Relaxed surfaces of HgCd2 (I4/mmm)

Miller indices refer to the conventional cell with roughly a = 4.0 Å, c = 8.6 Å. A slab's termination, or an adsorbate's site, needn't be the most stable one. Unless it was free, the lattice is the bulk crystal's, which may come from another functional.

A (110) slab (12 Cd and 6 Hg atoms), relaxed in r2SCAN:
18
Lattice="5.1509 0 0 -2.0689 4.7172 0 0 0 28.4669" pbc="T T F"
Hg 0 0 7.158
Cd 2.742 1.574 7.222
Cd 0.34 3.143 7.222
Cd 3.953 0.782 10.042
Cd -0.871 3.935 10.042
Hg 1.541 2.359 10.067
Cd 2.743 1.573 12.838
Cd 0.339 3.144 12.838
Hg 0 0 12.854
Cd 3.949 0.786 15.629
Hg 1.541 2.359 15.613
Cd -0.866 3.932 15.629
Hg 0 0 18.4
Cd 2.739 1.576 18.425
Cd 0.343 3.141 18.425
Cd 3.95 0.784 21.245
Cd -0.868 3.933 21.245
Hg 1.541 2.359 21.309

A (100) slab (32 Cd and 16 Hg atoms), relaxed in r2SCAN:
48
Lattice="7.9687 0 0 0 8.6242 0 0 0 30.3175" pbc="T T F"
Hg 0 0 7.494
Cd 0 2.877 7.508
Cd 0 5.747 7.508
Cd 2.055 1.438 9.249
Cd 5.914 1.438 9.249
Hg 2.098 4.312 9.207
Hg 5.87 4.312 9.207
Cd 2.055 7.186 9.249
Cd 5.914 7.186 9.249
Hg 3.984 0 11.135
Cd 0 2.874 11.245
Cd 3.984 2.879 11.17
Cd 0 5.75 11.245
Cd 3.984 5.745 11.17
Hg 0 0 11.279
Cd 2.041 1.438 13.162
Cd 5.928 1.438 13.162
Hg 2.008 4.312 13.171
Hg 5.961 4.312 13.171
Cd 2.041 7.186 13.162
Cd 5.928 7.186 13.162
Hg 0 0 15.105
Cd 0 2.874 15.132
Cd 0 5.75 15.132
Hg 3.984 0 15.213
Cd 3.984 2.874 15.186
Cd 3.984 5.75 15.186
Hg 1.977 4.312 17.146
Hg 5.992 4.312 17.146
Cd 1.944 1.438 17.156
Cd 6.025 1.438 17.156
Cd 1.944 7.186 17.156
Cd 6.025 7.186 17.156
Hg 3.984 0 19.039
Cd 0 2.879 19.147
Cd 3.984 2.874 19.072
Cd 0 5.745 19.147
Cd 3.984 5.75 19.072
Hg 0 0 19.183
Cd 1.93 1.438 21.068
Cd 6.039 1.438 21.068
Hg 1.886 4.312 21.111
Hg 6.083 4.312 21.111
Cd 1.93 7.186 21.068
Cd 6.039 7.186 21.068
Hg 3.984 0 22.824
Cd 3.984 2.877 22.809
Cd 3.984 5.747 22.809

A (211) slab (18 Cd and 9 Hg atoms), relaxed in r2SCAN with the first 11 atoms held:
27
Lattice="5.1509 0 0 0.5278 7.616 0 0 0 29.5025" pbc="T T F"
Cd 3.268 4.068 11.842
Hg 0.528 5.532 12.425
Cd 2.938 6.995 13.008
Cd 4.809 0.835 13.587
Hg 2.069 2.298 14.17
Cd 4.479 3.761 14.753
Cd 1.727 5.217 15.332
Hg 4.138 6.681 15.915
Cd 0.869 0.528 16.498
Cd 3.268 1.984 17.077
Hg 0.528 3.447 17.66
Hg 4.758 0.337 7.368
Cd 2.149 1.597 7.848
Cd 4.571 3.13 8.494
Hg 1.907 4.475 8.94
Cd 4.329 5.991 9.292
Cd 1.655 7.289 10.147
Hg 3.556 1.146 10.789
Cd 0.849 2.605 11.273
Cd 2.965 4.906 18.233
Cd 5.387 6.359 18.733
Hg 2.135 0.212 19.357
Cd 4.621 1.545 20.173
Cd 1.878 3.064 20.495
Hg 4.361 4.34 21.136
Cd 1.624 5.933 21.656
Cd 4.16 7.16 22.029

A (111) slab (20 Cd and 10 Hg atoms), relaxed in r2SCAN:
30
Lattice="5.6348 0 0 -2.8174 9.0727 0 0 0 27.3214" pbc="T T F"
Cd 0.04 2.65 7.542
Hg 2.856 3.792 7.544
Cd 0.037 5.436 8.143
Cd 2.837 6.65 8.464
Hg -0.027 8.17 8.848
Cd -0.022 0.347 9.32
Cd 2.836 1.79 9.776
Hg 0.005 3.105 10.57
Cd 2.803 4.519 10.735
Cd -0.008 5.89 11.314
Hg 2.826 7.309 11.572
Cd 0.008 8.673 12.043
Cd -0.003 0.932 12.595
Hg 2.813 2.315 12.994
Cd 0 3.677 13.591
Cd 2.818 5.12 13.73
Hg 0.004 6.482 14.327
Cd 2.82 7.865 14.726
Cd 2.809 0.124 15.278
Hg -0.009 1.488 15.75
Cd 2.825 2.907 16.008
Cd 0.015 4.279 16.587
Hg 2.813 5.692 16.752
Cd -0.018 7.008 17.546
Cd 2.84 8.45 18.001
Hg 2.844 0.628 18.474
Cd -0.019 2.148 18.858
Cd 2.78 3.361 19.178
Hg -0.038 5.005 19.778
Cd 2.777 6.147 19.78
